Relaxed structures from a DFT study of Bi on S's site in free-standing monolayer 2H-MoS2

They can include metastable forms and reference structures, such as a clean host or a free molecule. Learned potentials proposed many of the starting structures, and made any amorphous part.

A slab (BiMo36S71, charge -1), relaxed in rev-vdW-DF2:
108
Lattice="19.0201 0 0 -9.5101 16.4719 0 0 0 19" pbc="T T F"
S 6.34 1.826 7.627
S 9.509 1.827 7.62
S 12.678 1.826 7.621
S 15.85 1.82 7.644
S -1.576 4.582 7.645
S 1.576 4.58 7.649
S 4.751 4.573 7.63
S 7.922 4.573 7.622
S 11.095 4.573 7.619
S 14.268 4.574 7.625
S -3.167 7.325 7.621
S 0.001 7.321 7.63
S 3.167 7.323 7.624
S 6.337 7.32 7.622
S 9.509 7.321 7.619
S 12.682 7.322 7.619
S -4.753 10.069 7.62
S -1.584 10.069 7.62
S 1.583 10.068 7.62
S 4.753 10.067 7.62
S 7.924 10.069 7.621
S 11.096 10.07 7.621
S -6.336 12.814 7.626
S -3.169 12.813 7.623
S -0.001 12.812 7.619
S 3.168 12.812 7.62
S 6.336 12.813 7.623
S 9.511 12.817 7.629
S -4.756 15.558 7.635
S -1.586 15.555 7.623
S 1.583 15.554 7.62
S 4.756 15.556 7.629
S 7.917 15.562 7.648
S 0.001 1.831 7.734
S 3.171 1.82 7.651
S -7.916 15.563 7.651
Mo 4.766 2.742 9.199
Mo 7.928 2.742 9.191
Mo 11.092 2.742 9.187
Mo 14.254 2.743 9.191
Mo 1.617 2.764 9.231
Mo 17.403 2.765 9.226
Mo -3.174 5.503 9.192
Mo -0.001 5.509 9.216
Mo 3.172 5.502 9.197
Mo 6.34 5.491 9.19
Mo 9.51 5.49 9.186
Mo 12.679 5.491 9.186
Mo -4.754 8.24 9.187
Mo -1.584 8.245 9.192
Mo 1.584 8.245 9.193
Mo 4.753 8.24 9.189
Mo 7.924 8.237 9.187
Mo 11.095 8.237 9.186
Mo -6.336 10.981 9.19
Mo -3.167 10.983 9.189
Mo 0 10.985 9.188
Mo 3.167 10.983 9.188
Mo 6.336 10.981 9.188
Mo 9.51 10.981 9.189
Mo -7.917 13.719 9.197
Mo -4.748 13.723 9.197
Mo -1.582 13.725 9.19
Mo 1.582 13.725 9.188
Mo 4.747 13.723 9.192
Mo 7.917 13.719 9.195
Mo 9.509 16.436 9.231
Mo -6.324 16.464 9.221
Mo -3.163 16.467 9.197
Mo 0 16.469 9.189
Mo 3.163 16.467 9.191
Mo 6.324 16.463 9.215
S 3.194 1.826 10.788
S 6.35 1.827 10.764
S 9.512 1.828 10.756
S 12.671 1.827 10.758
S 15.825 1.826 10.781
S -1.594 4.6 10.782
S 1.59 4.6 10.785
S 4.758 4.579 10.76
S 7.927 4.576 10.755
S 11.094 4.575 10.752
S 14.261 4.578 10.754
S -3.172 7.331 10.759
S -0.001 7.344 10.768
S 3.171 7.332 10.761
S 6.34 7.323 10.755
S 9.51 7.321 10.752
S 12.68 7.322 10.752
S -4.753 10.067 10.756
S -1.584 10.072 10.758
S 1.584 10.073 10.758
S 4.752 10.068 10.756
S 7.923 10.066 10.755
S 11.096 10.065 10.754
S -6.332 12.805 10.763
S -3.164 12.808 10.76
S 0.001 12.811 10.758
S 3.164 12.809 10.757
S 6.331 12.806 10.76
S 9.509 12.807 10.759
S -7.909 15.54 10.786
S -4.735 15.546 10.773
S 4.735 15.546 10.767
S 7.907 15.54 10.785
S -1.578 15.553 10.761
S 1.58 15.553 10.757
Bi -0.003 1.833 11.381
